Relaxed crystal structures

Ca3PbS4 (Pmmm), relaxed in r2SCAN:
{"group": "Pmmm", "cell": {"a": 4.076, "b": 5.784, "c": 8.196}, "sites": [["Ca", "1a", 0, 0, 0], ["Ca", "2t", 0.5, 0.5, 0.2471], ["Pb", "1c", 0, 0, 0.5], ["S", "1e", 0, 0.5, 0], ["S", "1g", 0, 0.5, 0.5], ["S", "2s", 0.5, 0, 0.2377]]}

CaH2S2 (P-3m1), relaxed in r2SCAN:
{"group": "P-3m1", "cell": {"a": 4.364, "c": 5.961}, "sites": [["Ca", "1a", 0, 0, 0], ["S", "2d", "1/3", "2/3", 0.2246], ["H", "2d", "1/3", "2/3", 0.4494]]}

Ca2H2S3 (P-3m1), relaxed in r2SCAN:
{"group": "P-3m1", "cell": {"a": 4.185, "c": 9.569}, "sites": [["S", "1a", 0, 0, 0], ["Ca", "2d", "1/3", "2/3", 0.1697], ["S", "2d", "1/3", "2/3", 0.6837], ["H", "2d", "1/3", "2/3", 0.5439]]}

Ca2H2S3 (R-3m), relaxed in r2SCAN:
{"group": "R-3m", "cell": {"a": 4.194, "c": 27.964}, "sites": [["Ca", "6c", 0, 0, 0.3913], ["H", "6c", 0, 0, 0.1775], ["S", "3a", 0, 0, 0], ["S", "6c", 0, 0, 0.2254]]}

Ca2ZrS4 (Cmmm), relaxed in r2SCAN:
{"group": "Cmmm", "cell": {"a": 8.117, "b": 11.206, "c": 3.854}, "sites": [["Zr", "2a", 0, 0, 0], ["Ca", "4f", 0.25, 0.25, 0.5], ["S", "4h", 0.2159, 0, 0.5], ["S", "4i", 0, 0.2302, 0]]}

Ca2SnS4 (Cmmm), relaxed in r2SCAN:
{"group": "Cmmm", "cell": {"a": 8.145, "b": 11.292, "c": 3.852}, "sites": [["Sn", "2a", 0, 0, 0], ["Ca", "4f", 0.25, 0.25, 0.5], ["S", "4h", 0.2174, 0, 0.5], ["S", "4i", 0, 0.2292, 0]]}

Ca2TiS4 (Cmmm), relaxed in PBEsol:
{"group": "Cmmm", "cell": {"a": 8.099, "b": 10.899, "c": 3.681}, "sites": [["Ti", "2a", 0, 0, 0], ["Ca", "4f", 0.25, 0.25, 0.5], ["S", "4h", 0.2039, 0, 0.5], ["S", "4i", 0, 0.2243, 0]]}

Ca2TiS4 (Cmmm), relaxed in r2SCAN:
{"group": "Cmmm", "cell": {"a": 8.172, "b": 11.026, "c": 3.739}, "sites": [["Ti", "2a", 0, 0, 0], ["Ca", "4f", 0.25, 0.25, 0.5], ["S", "4h", 0.2031, 0, 0.5], ["S", "4i", 0, 0.2236, 0]]}

Ca2TiS4 (Cmm2), relaxed in r2SCAN:
{"group": "Cmm2", "cell": {"a": 8.126, "b": 11.053, "c": 3.771}, "sites": [["Ca", "4c", 0.25, 0.25, 0], ["Ti", "2a", 0, 0, 0.4434], ["S", "4d", 0.2082, 0, 0.0145], ["S", "4e", 0, 0.2218, 0.4991]]}

Ca2H2S3 (R-3m), relaxed in PBEsol:
{"group": "R-3m", "cell": {"a": 4.149, "c": 27.297}, "sites": [["Ca", "6c", 0, 0, 0.3919], ["H", "6c", 0, 0, 0.1744], ["S", "3a", 0, 0, 0], ["S", "6c", 0, 0, 0.2241]]}

Ca2H2S3 (P-3m1), relaxed in PBEsol:
{"group": "P-3m1", "cell": {"a": 4.14, "c": 9.364}, "sites": [["S", "1a", 0, 0, 0], ["Ca", "2d", "1/3", "2/3", 0.171], ["S", "2d", "1/3", "2/3", 0.6806], ["H", "2d", "1/3", "2/3", 0.5358]]}
